Relaxed point defects in Pb8Zr5Ti3O24 (Pm)

Each is one defect in a periodic cell, named by the atoms that it adds and removes. Nearby atoms may have rearranged, and its site needn't be the most stable one. Unless it was free, the lattice is the bulk crystal's, which may come from another functional.

Tl in place of one Pb atom (O48Pb15Ti6TlZr10, charge +1), relaxed in r2SCAN:
80
Lattice="8.1863 -8.0968 -0.0082 -8.1863 -8.0968 0.0082 -8.0481 0 -8.4191" pbc="T T T"
Pb -7.853 -14.138 -8.372
Pb -12.16 -10.197 -8.279
Pb -7.983 -10.217 -8.303
Pb -3.986 -10.222 -8.333
Pb -3.965 -6.054 -8.335
Pb -12.145 -6.024 -8.294
Pb -7.874 -6.035 -8.257
Pb -7.992 -2.033 -8.294
O -1.714 -6.062 -7.007
O 0.388 -7.94 -6.85
O -9.939 -6.058 -6.893
O -7.71 -12.273 -6.788
O -5.859 -10.181 -6.716
O -7.823 -7.871 -6.677
O -7.74 -4.208 -6.651
O -5.859 -2.113 -6.695
O -5.614 -14.094 -6.605
O -3.824 -12.01 -6.618
O -11.954 -8.247 -6.643
O -3.73 -8.198 -6.598
O -5.599 -5.986 -6.601
Zr -1.7 -8.061 -6.461
O -3.768 -3.907 -6.538
Zr -9.91 -12.189 -6.412
Zr -14.024 -8.11 -6.365
Zr -9.929 -8.101 -6.399
Zr -5.827 -8.108 -6.387
Zr -9.97 -4.048 -6.376
Ti -5.872 -12.131 -6.325
O -9.546 -10.15 -6.33
O -1.375 -10.111 -6.345
Ti -5.874 -4.051 -6.306
O -5.89 -12.036 -4.532
O -5.835 -3.967 -4.501
O -1.615 -12.404 -4.394
O -5.791 -8.157 -4.392
O 2.305 -8.137 -4.393
O -9.813 -7.823 -4.391
O -1.359 -7.687 -4.431
O -1.323 -4.46 -4.416
Pb -4.202 -14.176 -4.091
Pb -7.983 -10.148 -4.073
Pb -4.093 -10.082 -4.05
Pb 0.198 -10.127 -4.073
Pb -8.087 -6.114 -4.072
Pb -4.116 -6.135 -4.054
Pb -4.088 -2.134 -4.09
Tl 0.119 -6.13 -3.791
O -1.857 -2.023 -2.754
O -1.823 -10.126 -2.728
O 1.996 -5.997 -2.669
O -3.865 -4.105 -2.561
O -3.937 -12.323 -2.456
O -3.851 -8.016 -2.505
O 0.386 -11.979 -2.355
O -7.805 -8.245 -2.351
O 4.248 -7.839 -2.424
O -5.883 -6.061 -2.448
O -5.685 -10.123 -2.331
O 2.51 -10.099 -2.338
O 0.363 -8.286 -2.311
O 0.343 -3.78 -2.279
O -1.471 -14.168 -2.175
Zr -1.882 -12.156 -2.224
Ti 2.251 -8.218 -2.158
Zr -10.081 -8.098 -2.205
Ti -5.946 -4.113 -2.166
Zr -1.829 -4.026 -2.169
Ti -5.967 -12.059 -2.125
Ti -5.953 -8.104 -2.146
Zr -1.831 -8.13 -2.129
O -1.545 -6.07 -2.082
O 2.441 -12.208 -0.391
O 2.395 -4.146 -0.359
O -5.788 -8.021 -0.342
O 2.379 -7.966 -0.341
O -1.793 -11.851 -0.211
O -1.798 -8.433 -0.182
O 6.385 -8.418 -0.238
O -1.834 -3.738 -0.192

Tl in place of one Pb atom (O48Pb15Ti6TlZr10, atomic moments summing to 0.9 μB), loosely relaxed in r2SCAN:
80
Lattice="8.1863 -8.0968 -0.0082 -8.1863 -8.0968 0.0082 -8.0481 0 -8.4191" pbc="T T T"
Pb -7.982 -14.225 -8.323
Pb -12.223 -10.269 -8.345
Pb -8.007 -10.21 -8.327
Pb -4.042 -10.226 -8.343
Pb -12.131 -6.06 -8.316
Pb -7.997 -6.099 -8.319
Pb -3.91 -6.026 -8.263
Pb -8.016 -2.111 -8.332
O -9.994 -6.055 -6.927
O -1.789 -6.054 -6.901
O -11.946 -8.225 -6.818
O -3.756 -8.206 -6.788
O -3.809 -11.973 -6.696
O -5.858 -10.186 -6.694
O -3.792 -3.902 -6.697
O -5.85 -2.094 -6.703
O -5.536 -14.089 -6.576
O -7.727 -12.309 -6.611
O -5.536 -5.991 -6.562
O -7.739 -4.224 -6.595
O -1.394 -10.129 -6.466
O -7.837 -7.807 -6.516
O 0.367 -7.826 -6.549
Zr -9.943 -12.139 -6.374
O -9.568 -10.113 -6.445
Zr -14.009 -8.105 -6.386
Zr -9.943 -8.096 -6.413
Zr -5.842 -8.104 -6.389
Zr -1.742 -8.109 -6.399
Zr -9.97 -4.056 -6.388
Ti -5.871 -12.165 -6.33
Ti -5.885 -4.061 -6.324
O -5.758 -12.055 -4.524
O -5.762 -3.954 -4.527
O -1.768 -12.426 -4.406
O 2.531 -8.152 -4.411
O -5.663 -8.113 -4.401
O -10.033 -7.771 -4.4
O -1.742 -7.814 -4.406
O -1.66 -4.278 -4.399
Tl -4.003 -14.24 -4.105
Pb -4.11 -6.153 -4.059
Pb 0.146 -6.135 -4.065
Pb -7.85 -10.184 -3.989
Pb -4.099 -10.215 -4.038
Pb 0.359 -10.13 -3.983
Pb -8.017 -6.125 -4.03
Pb -4.108 -2.041 -4.015
O -1.706 -10.121 -2.63
O -1.663 -2.017 -2.613
O 0.376 -12.027 -2.455
O -7.797 -8.153 -2.527
O 0.402 -8.175 -2.513
O -5.899 -6.028 -2.452
O -3.909 -12.14 -2.394
O -5.776 -10.078 -2.38
O 2.393 -10.117 -2.396
O 2.301 -6.07 -2.411
O -3.895 -4.064 -2.391
O 0.409 -3.937 -2.446
O 4.29 -8.089 -2.277
O -3.884 -7.971 -2.31
O -1.484 -14.167 -2.156
Zr -1.849 -12.149 -2.222
Zr -10.047 -8.106 -2.184
Zr -1.85 -8.113 -2.205
O -1.479 -6.068 -2.192
Zr -1.855 -4.046 -2.228
Ti -5.923 -12.26 -2.118
Ti -5.93 -8.128 -2.136
Ti 2.272 -8.076 -2.118
Ti -5.931 -4.103 -2.114
O 2.326 -12.188 -0.333
O -5.96 -8.007 -0.32
O 2.22 -8.034 -0.307
O 2.334 -4.102 -0.336
O -1.718 -11.906 -0.212
O -1.58 -8.288 -0.216
O 6.613 -8.28 -0.218
O -1.695 -3.823 -0.214

Tl in place of one Pb atom (O96Pb31Ti12TlZr20, charge -1), relaxed in r2SCAN:
160
Lattice="-8.0481 8.0968 -8.4191 -8.0481 -8.0968 -8.4191 -8.3245 8.0968 8.4356" pbc="T T T"
O -15.905 -0.063 -15.004
O -13.713 -0.024 -12.818
Tl -15.954 2.031 -12.627
Pb -12.234 -2.005 -12.485
Pb -12.265 2.048 -12.491
O -11.961 -4.072 -10.761
O -13.891 -2.062 -10.841
O -15.831 -0.08 -10.832
O -13.853 2.036 -10.757
O -20.161 4.083 -10.759
O -15.836 4.125 -10.802
O -11.965 4.077 -10.773
O -11.96 -0.034 -10.73
O -17.877 2.028 -10.643
Zr -18.105 4.04 -10.649
Ti -13.995 0.041 -10.499
Ti -14.006 4.022 -10.452
O -14.003 -0.002 -8.697
O -13.95 4.051 -8.674
O -9.66 -4.059 -8.633
O -9.622 0.014 -8.645
O -9.666 4.032 -8.631
O -17.854 4.08 -8.611
Pb -8.118 -6.083 -8.411
Pb -8.097 -2.013 -8.39
Pb -16.327 2.011 -8.441
Pb -8.11 2.014 -8.395
Pb -16.306 6.063 -8.41
Pb -8.095 6.096 -8.384
Pb -12.109 -2.09 -8.218
Pb -12.113 2.104 -8.214
Pb -20.274 5.989 -8.198
Pb -12.104 5.979 -8.215
O -9.896 -2.026 -6.763
O -11.954 0.001 -6.785
O -18.079 2.032 -6.757
O -9.905 6.061 -6.765
O -20.146 8.103 -6.779
O -11.956 8.098 -6.805
O -9.889 -6.066 -6.728
O -11.966 -4.047 -6.733
O -9.873 2.03 -6.727
O -20.156 4.045 -6.72
O -11.968 4.047 -6.719
O -18.08 6.068 -6.718
O -7.751 -4.004 -6.551
O -13.859 -2.099 -6.585
O -7.852 -0.015 -6.559
O -13.86 2.1 -6.584
O -22.042 6 -6.585
O -13.858 5.999 -6.584
O -16.044 -0.009 -6.549
O -15.941 4.054 -6.517
O -7.751 4.063 -6.531
O -16.04 8.114 -6.533
Zr -14.051 0.003 -6.404
Zr -22.234 8.097 -6.391
Zr -14.047 8.097 -6.412
Zr -9.944 8.088 -6.356
Zr -9.922 -4.038 -6.345
Zr -9.937 0 -6.349
Zr -18.102 4.048 -6.336
Ti -14.094 4.048 -6.343
Zr -9.918 4.048 -6.342
Zr -18.122 8.098 -6.342
O -5.692 -4.021 -4.537
O -13.894 4.041 -4.524
O -5.704 4.043 -4.534
O -9.968 -3.945 -4.358
O -13.868 0.016 -4.4
O -9.962 -0.003 -4.358
O -5.676 0.007 -4.41
O -9.915 4.048 -4.355
O -10.017 8.001 -4.366
O -18.138 8.1 -4.351
O -13.848 8.103 -4.406
O -18.084 4.03 -4.349
Pb -12.359 -2.053 -4.077
Pb -4.189 -2.057 -4.075
Pb -12.388 2.038 -4.09
Pb -4.197 2.04 -4.082
Pb -12.356 6.084 -4.075
Pb -12.371 10.133 -4.062
Pb -7.903 -2.029 -3.91
Pb -16.082 2.026 -3.931
Pb -7.892 2.026 -3.926
Pb -16.08 6.076 -3.924
Pb -7.895 6.078 -3.908
Pb -16.083 10.123 -3.925
O -15.963 0.001 -2.49
O -7.777 0 -2.493
O -7.777 4.047 -2.469
O -15.96 4.05 -2.468
O -15.956 8.1 -2.497
O -15.956 12.144 -2.474
O -14.054 -2.029 -2.418
O -5.845 -2.019 -2.421
O -14.054 2.04 -2.417
O -5.868 2.037 -2.431
O -14.053 6.059 -2.418
O -14.033 10.135 -2.412
O -9.717 -2.004 -2.283
O -12.111 0.013 -2.298
O -3.915 0.023 -2.307
O -17.87 2.026 -2.294
O -9.685 2.026 -2.308
O -12.111 4.042 -2.338
O -17.884 6.07 -2.303
O -9.719 6.053 -2.288
O -12.11 8.068 -2.301
O -17.89 10.124 -2.308
Zr -10.089 0.007 -2.214
Zr -18.253 4.048 -2.214
Zr -10.074 4.044 -2.214
Zr -18.271 8.097 -2.211
Zr -10.07 8.108 -2.235
Zr -18.259 12.148 -2.21
Ti -14.105 0.002 -2.084
Ti -5.918 -0.007 -2.09
Ti -14.098 8.092 -2.081
Ti -14.109 4.051 -2.045
Ti -5.923 4.057 -2.048
Ti -14.106 12.155 -2.042
O -14.158 0.005 -0.288
O -5.973 0.006 -0.294
O -14.098 4.05 -0.271
O -5.911 4.046 -0.272
O -14.158 8.096 -0.288
O -14.099 12.153 -0.27
O -9.766 0.014 -0.209
O -1.579 0.012 -0.23
O -9.804 4.036 -0.195
O -9.764 8.068 -0.211
Pb -8.245 2.013 0.038
Pb -8.252 6.114 0.004
Pb -12.238 2.106 0.223
Pb -4.049 2.109 0.204
Pb -12.219 6.004 0.215
Pb -12.232 10.203 0.208
O -12.093 8.104 1.626
O -10.032 2.033 1.7
O -12.11 4.049 1.702
O -10.035 6.068 1.695
O -14.009 2.104 1.836
O -5.807 2.101 1.827
O -13.991 6.004 1.824
O -14.007 10.199 1.834
O -7.889 4.037 1.914
Zr -14.182 8.102 2.025
Ti -6.04 4.049 2.074
Ti -14.225 4.063 2.078
Zr -10.052 4.052 2.083
Zr -10.074 8.1 2.074
Ti -14.224 12.149 2.087
O -5.828 4.048 3.892
O -10.045 4.048 4.07
O -10.085 8.117 4.065
Pb -8.032 6.073 4.496
O -9.84 6.074 6.112
Zr -10.22 8.099 6.204

Cu in place of one Pb atom (CuO48Pb15Ti6Zr10, charge -1), loosely relaxed in r2SCAN:
80
Lattice="8.1863 -8.0968 -0.0082 -8.1863 -8.0968 0.0082 -8.0481 0 -8.4191" pbc="T T T"
Pb -8.044 -14.135 -8.406
Pb -8.039 -10.116 -8.356
Pb -4.041 -6.026 -8.363
Pb -8.035 -2.041 -8.36
Pb -3.929 -10.32 -8.298
Pb -12.106 -10.207 -8.303
Cu -12.092 -6.029 -7
O -10.064 -10.115 -6.875
O -1.856 -10.149 -6.873
O -3.793 -12.275 -6.759
O -11.946 -7.898 -6.814
O -3.76 -7.871 -6.779
O -5.904 -5.986 -6.77
O -3.796 -4.21 -6.787
O -6.08 -14.074 -6.607
O -7.715 -3.758 -6.557
O -7.779 -11.835 -6.516
O -5.474 -10.177 -6.543
O -7.824 -8.457 -6.536
O 0.343 -8.436 -6.546
O -9.31 -6.067 -6.464
O -1.352 -6.063 -6.522
O -5.455 -2.085 -6.541
Zr -9.958 -12.148 -6.385
Ti -5.948 -12.145 -6.368
Zr -14.057 -8.07 -6.444
Zr -9.911 -8.051 -6.436
Zr -5.844 -8.097 -6.43
Zr -1.754 -8.095 -6.41
Zr -9.918 -4.098 -6.424
Ti -5.877 -4.03 -6.377
O -5.72 -12.165 -4.561
O -5.684 -4.114 -4.581
O -1.706 -11.954 -4.433
O -9.94 -8.267 -4.427
O -1.755 -8.303 -4.411
O -5.683 -8 -4.442
O 2.506 -8.035 -4.449
O -1.806 -3.834 -4.408
Pb -4.156 -10.159 -4.148
Pb -8.036 -10.082 -4.058
Pb 0.142 -10.104 -4.072
Pb -4.159 -2.097 -4.147
Pb -4.123 -14.229 -3.969
Pb -7.854 -6.068 -3.997
Pb -4.139 -6.118 -3.996
Pb 0.35 -6.085 -4
O -1.637 -14.163 -2.557
O -1.65 -6.07 -2.572
O 0.405 -12.192 -2.484
O -5.878 -10.112 -2.494
O 2.317 -10.119 -2.456
O -7.79 -8.047 -2.501
O 0.399 -8.038 -2.52
O 0.373 -4.086 -2.518
O -3.903 -12.095 -2.379
O -5.845 -6.056 -2.373
O 2.347 -6.018 -2.415
Zr -1.861 -12.138 -2.255
O -3.922 -8.111 -2.331
O 4.278 -8.055 -2.342
O -3.94 -3.997 -2.333
O -1.538 -10.11 -2.245
Zr -10.056 -8.095 -2.225
Zr -1.897 -8.078 -2.21
Zr -1.9 -4.063 -2.229
O -1.561 -2.026 -2.244
Ti -5.956 -12.098 -2.141
Ti 2.25 -8.205 -2.15
Ti -5.925 -8.124 -2.08
Ti -5.934 -4.091 -2.015
O 2.264 -3.936 -0.357
O 2.193 -12.014 -0.261
O -6.02 -8.255 -0.293
O 2.226 -8.171 -0.333
O -1.637 -12.304 -0.23
O -1.536 -7.94 -0.227
O 6.583 -7.922 -0.239
O -1.58 -4.191 -0.221
Pb 0.06 -6.034 -0.023

Cu in place of one Pb atom (CuO48Pb15Ti6Zr10, charge +1), loosely relaxed in r2SCAN:
80
Lattice="8.1863 -8.0968 -0.0082 -8.1863 -8.0968 0.0082 -8.0481 0 -8.4191" pbc="T T T"
Pb -8.042 -1.909 -8.385
Pb -8.052 -14.129 -8.342
Pb -8.003 -10.227 -8.349
Pb -3.919 -10.203 -8.271
Pb -12.186 -5.992 -8.282
Pb -3.916 -5.975 -8.28
Pb -12.087 -10.172 -8.238
Pb -8.073 -6.038 -8.186
O -9.949 -10.135 -6.899
O -1.779 -10.133 -6.923
O -11.972 -8.009 -6.757
O -3.754 -8.035 -6.83
O -3.767 -4.111 -6.755
O -3.815 -12.241 -6.705
O -5.768 -5.995 -6.704
O -5.792 -14.088 -6.602
O -7.755 -11.992 -6.564
O -5.589 -10.204 -6.584
O 0.33 -8.327 -6.555
O -7.852 -8.245 -6.601
O -1.567 -6.072 -6.599
O -7.748 -3.937 -6.576
O -5.569 -2.09 -6.554
Zr -5.852 -8.103 -6.48
Zr -9.958 -8.11 -6.403
Zr -1.746 -8.094 -6.367
O -9.68 -6.063 -6.422
Zr -9.972 -4.03 -6.388
Ti -5.896 -4.032 -6.412
Zr -9.908 -12.15 -6.334
Ti -5.894 -12.146 -6.278
Zr -14.061 -8.068 -6.339
O -5.677 -4.11 -4.584
O -5.691 -12.145 -4.496
O -5.647 -8.057 -4.467
O -1.707 -11.843 -4.401
O -1.86 -8.46 -4.403
O -9.92 -8.396 -4.394
O 2.55 -8.096 -4.383
O -1.819 -3.711 -4.39
Pb -4.137 -9.991 -4.166
Pb -4.152 -2.149 -4.238
Pb -4.26 -14.15 -4.113
Pb -8.06 -10.067 -4.081
Pb 0.092 -10.103 -4.109
Pb -4.192 -6.062 -4.135
Pb -7.879 -6.067 -4.025
O -1.418 -6.073 -2.663
Cu 0.434 -6.071 -2.69
O -1.629 -14.164 -2.595
O 0.398 -12.215 -2.523
O -7.783 -8.043 -2.536
O 0.41 -7.908 -2.533
O 0.407 -4.238 -2.493
O -5.897 -10.122 -2.398
O 2.309 -10.142 -2.435
O -5.827 -6.072 -2.444
O 2.246 -6.057 -2.422
O -3.908 -4.078 -2.384
O -3.917 -12.177 -2.321
Zr -1.855 -12.145 -2.253
O -3.905 -8.103 -2.34
O 4.278 -8.052 -2.286
Zr -1.878 -4.048 -2.251
O -1.439 -10.094 -2.169
Ti 2.357 -8.253 -2.151
Zr -10.054 -8.084 -2.235
Zr -1.878 -8.093 -2.223
O -1.443 -2.05 -2.17
Ti -5.851 -11.999 -2.088
Ti -5.938 -8.068 -2.107
Ti -5.947 -4.06 -2.108
O 2.262 -12.142 -0.345
O 2.25 -8.21 -0.345
O -5.985 -8.093 -0.31
O 6.642 -7.962 -0.263
O 2.305 -3.965 -0.313
O -1.602 -12.294 -0.246
O -1.701 -7.837 -0.236
O -1.733 -4.298 -0.229

Cu in place of one Pb atom (CuO48Pb15Ti6Zr10, charge -3), loosely relaxed in r2SCAN:
80
Lattice="8.1863 -8.0968 -0.0082 -8.1863 -8.0968 0.0082 -8.0481 0 -8.4191" pbc="T T T"
Pb -8.039 -14.143 -8.4
Pb -8.069 -1.954 -8.392
Pb -12.17 -10.249 -8.346
Pb -3.982 -10.192 -8.262
Pb -8.017 -6.059 -8.316
Pb -12.147 -6.005 -8.192
Pb -3.809 -5.976 -8.18
O -9.82 -10.119 -6.761
O -1.678 -10.15 -6.792
O -3.762 -8.163 -6.793
O -11.971 -8.081 -6.763
O -9.903 -6.062 -6.765
O -3.813 -12.138 -6.737
O -1.663 -6.071 -6.675
O -5.735 -5.984 -6.705
O -3.771 -4.026 -6.745
O -5.734 -2.11 -6.673
O -5.735 -14.102 -6.631
O -5.723 -10.203 -6.617
O 0.344 -8.169 -6.61
O -7.862 -7.98 -6.569
O -7.758 -4.08 -6.58
O -7.745 -12.162 -6.51
Zr -5.875 -8.102 -6.456
Zr -9.951 -8.095 -6.37
Zr -1.732 -8.116 -6.387
Zr -9.946 -4.064 -6.368
Ti -5.881 -4.041 -6.375
Ti -5.871 -12.161 -6.267
Zr -9.89 -12.122 -6.348
Zr -14.024 -8.088 -6.328
O -5.686 -4.072 -4.578
O -5.725 -12.101 -4.476
O -5.678 -7.978 -4.464
O -1.729 -12.11 -4.377
O 2.419 -8.271 -4.383
O -1.805 -8.213 -4.403
O -9.956 -8.113 -4.381
O -1.727 -3.998 -4.388
Pb -4.106 -10.036 -4.096
Pb 0.252 -10.183 -3.95
Pb -7.753 -6.068 -3.975
Pb -4.104 -6.085 -4.022
Pb 0.327 -6.003 -3.966
Pb -4.146 -1.963 -4.038
Pb -7.866 -10.166 -3.935
O 0.429 -4.061 -2.552
Cu -4.096 -14.309 -2.533
O 0.456 -12.11 -2.52
O -5.954 -10.03 -2.507
O 0.344 -8.198 -2.52
O -7.77 -8.102 -2.546
O 2.343 -10.187 -2.43
O -3.896 -8.104 -2.368
O 2.122 -6.16 -2.387
O -1.562 -6.084 -2.428
O -5.833 -6.046 -2.445
O -3.872 -4.057 -2.365
O -1.103 -14.17 -2.265
Zr -2.018 -12.3 -2.314
O -3.891 -11.436 -2.276
O -1.504 -10.182 -2.277
O 4.248 -8.203 -2.336
Zr -10.043 -7.988 -2.278
O -1.532 -1.984 -2.313
Ti -5.724 -12.242 -2.205
Zr -1.842 -8.133 -2.229
Ti 2.213 -8.127 -2.151
Zr -1.823 -4.027 -2.221
Ti -5.935 -8.145 -2.128
Ti -5.909 -4.043 -2.08
O 2.407 -4.038 -0.409
O -1.645 -12.213 -0.254
O 2.285 -12.155 -0.309
O 2.212 -8.172 -0.33
O -5.958 -8.113 -0.323
O 6.598 -8.045 -0.263
O -1.593 -8.101 -0.238
O -1.625 -4.074 -0.222
Pb -0.123 -10.208 -0.108

Cu in place of one Pb atom (CuO48Pb15Ti6Zr10, charge -2, atomic moments summing to 0.9 μB), loosely relaxed in r2SCAN:
80
Lattice="8.1863 -8.0968 -0.0082 -8.1863 -8.0968 0.0082 -8.0481 0 -8.4191" pbc="T T T"
Pb -8.041 -14.147 -8.414
Pb -12.214 -6.011 -8.407
Pb -12.148 -10.207 -8.303
Pb -3.95 -10.163 -8.338
Pb -8.007 -10.063 -8.333
Pb -7.979 -6.032 -8.338
Pb -4.042 -5.995 -8.334
Pb -7.969 -2.017 -8.293
O -5.87 -14.101 -6.92
O -1.78 -10.146 -6.86
O -3.778 -12.306 -6.805
O -9.975 -10.124 -6.849
O -3.756 -7.958 -6.776
O -11.928 -7.926 -6.829
O -5.849 -6.01 -6.723
O -3.794 -4.177 -6.727
O -7.7 -11.986 -6.533
O -5.521 -10.221 -6.509
O -7.825 -8.361 -6.523
O 0.395 -8.315 -6.546
O -9.535 -6.072 -6.489
O -1.397 -6.07 -6.519
O -7.73 -3.854 -6.534
O -5.533 -2.065 -6.506
Ti -5.85 -12.163 -6.393
Zr -9.95 -12.135 -6.403
Zr -9.938 -8.078 -6.36
Zr -5.829 -8.113 -6.369
Zr -1.74 -8.114 -6.419
Zr -13.979 -8.047 -6.381
Zr -9.963 -4.075 -6.366
Ti -5.873 -4.022 -6.323
O -5.583 -12.29 -4.559
O -5.72 -4.144 -4.532
O -1.836 -11.91 -4.397
O -9.979 -8.34 -4.382
O -1.737 -8.232 -4.417
O -5.699 -7.987 -4.387
O 2.606 -7.958 -4.385
O -1.719 -3.912 -4.415
Cu -5.313 -14.15 -4.166
Pb -4.063 -10.342 -4.062
Pb 0.04 -6.075 -4.077
Pb -7.981 -10.114 -3.975
Pb 0.233 -10.091 -3.977
Pb -4.089 -6.094 -3.992
Pb -4.061 -1.931 -4.004
Pb -7.781 -6.09 -3.946
O -1.798 -6.077 -2.561
O -1.586 -14.173 -2.516
O 0.392 -12.212 -2.518
O 2.237 -10.152 -2.525
O -5.945 -10.13 -2.489
O -7.79 -8.035 -2.519
O 0.358 -7.996 -2.545
O 0.341 -4.185 -2.525
O -5.781 -6.031 -2.352
Zr -1.883 -12.183 -2.252
O -3.888 -11.953 -2.258
O -3.886 -8.162 -2.308
O -3.891 -3.937 -2.335
O -1.48 -10.136 -2.229
O 4.308 -8.342 -2.215
Zr -10.072 -8.067 -2.227
Zr -1.839 -8.123 -2.205
Zr -1.817 -4.033 -2.207
O -1.477 -2.021 -2.23
Ti -5.898 -8.213 -2.149
Ti 2.29 -8.035 -2.097
O 2.402 -6.08 -2.096
Ti -5.922 -3.978 -2.12
Ti -5.919 -12.189 -2.039
O 2.28 -11.995 -0.33
O 2.215 -8.269 -0.264
O -5.932 -8.25 -0.317
O -1.649 -12.316 -0.212
O -1.554 -7.954 -0.213
O 6.598 -7.944 -0.226
O -1.614 -4.227 -0.203
O 2.264 -3.908 -0.241

Cu in place of one Pb atom (CuO48Pb15Ti6Zr10, atomic moments summing to 1 μB), loosely relaxed in r2SCAN:
80
Lattice="8.1863 -8.0968 -0.0082 -8.1863 -8.0968 0.0082 -8.0481 0 -8.4191" pbc="T T T"
Pb -8.018 -10.203 -8.359
Pb -8.054 -1.916 -8.395
Pb -8.063 -14.126 -8.349
Pb -3.924 -10.198 -8.279
Pb -12.18 -5.988 -8.28
Pb -3.949 -5.976 -8.318
Pb -12.092 -10.181 -8.245
Pb -8.065 -6.032 -8.227
O -9.952 -10.137 -6.905
O -1.779 -10.129 -6.926
O -11.972 -8.003 -6.764
O -3.754 -8.019 -6.832
O -3.768 -4.126 -6.765
O -3.814 -12.242 -6.719
O -5.786 -5.995 -6.726
O -5.807 -14.087 -6.632
O -7.754 -11.978 -6.567
O -5.585 -10.203 -6.592
O -7.848 -8.25 -6.606
O 0.334 -8.336 -6.55
O -1.533 -6.07 -6.576
O -7.748 -3.939 -6.585
O -5.569 -2.087 -6.562
Zr -5.845 -8.108 -6.465
Zr -9.958 -8.111 -6.398
Zr -1.748 -8.09 -6.375
O -9.66 -6.064 -6.435
Zr -9.97 -4.027 -6.383
Ti -5.893 -4.025 -6.402
Zr -9.917 -12.152 -6.342
Ti -5.893 -12.145 -6.289
Zr -14.055 -8.068 -6.341
O -5.679 -4.115 -4.584
O -5.698 -12.149 -4.507
O -5.652 -8.053 -4.461
O -1.72 -11.858 -4.406
O -1.851 -8.456 -4.408
O -9.921 -8.385 -4.398
O 2.539 -8.09 -4.387
O -1.818 -3.711 -4.396
Pb -4.14 -2.128 -4.199
Pb -4.241 -14.151 -4.054
Pb 0.118 -10.061 -4.072
Pb -4.127 -10.014 -4.135
Pb -4.147 -6.07 -4.086
Pb -8.045 -10.109 -4.036
Pb -7.875 -6.067 -3.991
Cu 0.425 -6.078 -2.753
O -1.54 -6.075 -2.672
O -1.634 -14.168 -2.592
O 0.401 -12.216 -2.518
O -7.778 -8.044 -2.53
O 0.405 -8.006 -2.525
O 0.4 -4.146 -2.481
O -5.881 -10.115 -2.408
O 2.322 -10.145 -2.445
O -5.816 -6.073 -2.435
O 2.336 -6.051 -2.392
O -3.909 -4.061 -2.39
O -3.91 -12.133 -2.33
Zr -1.862 -12.146 -2.259
O -3.905 -8.114 -2.341
O 4.285 -8.094 -2.302
O -1.468 -10.107 -2.181
Zr -10.062 -8.089 -2.237
Zr -1.864 -8.078 -2.217
Zr -1.858 -4.065 -2.246
O -1.472 -2.04 -2.176
Ti -5.894 -12.032 -2.087
Ti 2.314 -8.225 -2.15
Ti -5.937 -8.087 -2.104
Ti -5.945 -4.049 -2.113
O 2.27 -12.129 -0.346
O 2.255 -8.209 -0.34
O -5.98 -8.109 -0.304
O 6.649 -7.961 -0.259
O 2.305 -3.963 -0.309
O -1.598 -12.295 -0.242
O -1.686 -7.849 -0.233
O -1.731 -4.295 -0.225

Mg in place of one Ti atom (MgO48Pb16Ti5Zr10, charge -2), loosely relaxed in r2SCAN:
80
Lattice="8.1863 -8.0968 -0.0082 -8.1863 -8.0968 0.0082 -8.0481 0 -8.4191" pbc="T T T"
Pb -7.891 -9.933 -8.375
Pb -7.997 -14.032 -8.308
Pb -12.094 -10.17 -8.271
Pb -12.228 -5.911 -8.324
Pb -7.999 -5.93 -8.315
Pb -4.012 -5.913 -8.346
Pb -7.999 -1.995 -8.291
O -10.04 -10.131 -6.871
O -1.763 -10.139 -6.875
O -11.937 -7.959 -6.794
O -3.745 -7.94 -6.79
O -5.878 -14.111 -6.713
O -5.868 -6.002 -6.704
O -3.796 -4.226 -6.678
O -3.804 -12.4 -6.593
O -7.733 -11.973 -6.632
O -7.718 -3.895 -6.642
O -5.527 -2.107 -6.552
O -5.502 -10.218 -6.476
O -7.838 -8.426 -6.455
O 0.368 -8.386 -6.487
O -9.54 -6.07 -6.462
Zr -9.922 -12.125 -6.365
Zr -14.011 -8.076 -6.393
Zr -9.933 -8.089 -6.378
Zr -5.839 -8.073 -6.434
Zr -1.743 -8.089 -6.399
O -1.372 -6.067 -6.446
Zr -9.978 -4.031 -6.368
Ti -5.862 -12.094 -6.324
Ti -5.868 -4.031 -6.311
O -5.779 -12.227 -4.52
O -5.802 -4.184 -4.52
O -1.673 -11.946 -4.394
O -9.971 -8.37 -4.383
O -1.839 -8.371 -4.409
O -5.634 -8.053 -4.403
O 2.553 -8.04 -4.424
O -1.677 -3.795 -4.391
Pb -4.09 -10.004 -4.074
Pb -4.122 -14.057 -4.029
Pb -8.013 -10.051 -4.031
Pb 0.192 -9.959 -4.015
Pb -4.094 -6.064 -4.01
Pb -7.862 -6.022 -3.985
Pb -4.102 -1.874 -4.001
Pb 0.36 -6.07 -3.943
O -1.749 -14.173 -2.616
O 0.285 -8.009 -2.576
O -1.747 -6.056 -2.603
O 2.248 -10.253 -2.47
O -5.907 -10.111 -2.451
O -7.783 -7.998 -2.522
O 0.37 -12.342 -2.371
O -3.889 -12.065 -2.397
O -5.747 -6.102 -2.362
O 2.423 -5.954 -2.389
O 0.375 -4.153 -2.399
O -3.898 -4.019 -2.388
O -3.888 -8.189 -2.299
Zr -1.846 -12.137 -2.22
O -1.496 -10.124 -2.186
O 4.346 -8.298 -2.243
Zr -10.024 -8.072 -2.175
Zr -1.814 -8.065 -2.188
Mg 2.271 -8.074 -2.183
Zr -1.861 -4.032 -2.222
O -1.458 -2.022 -2.173
Ti -5.931 -12.113 -2.104
Ti -5.912 -8.118 -2.119
Ti -5.935 -4 -2.107
O 2.362 -12.08 -0.303
O -5.969 -8.184 -0.302
O 2.36 -3.982 -0.316
O -1.785 -12.414 -0.204
O 2.183 -8.367 -0.156
O -1.534 -7.938 -0.192
O 6.629 -7.909 -0.2
O -1.711 -4.281 -0.202
Pb 3.965 -9.939 -0.053
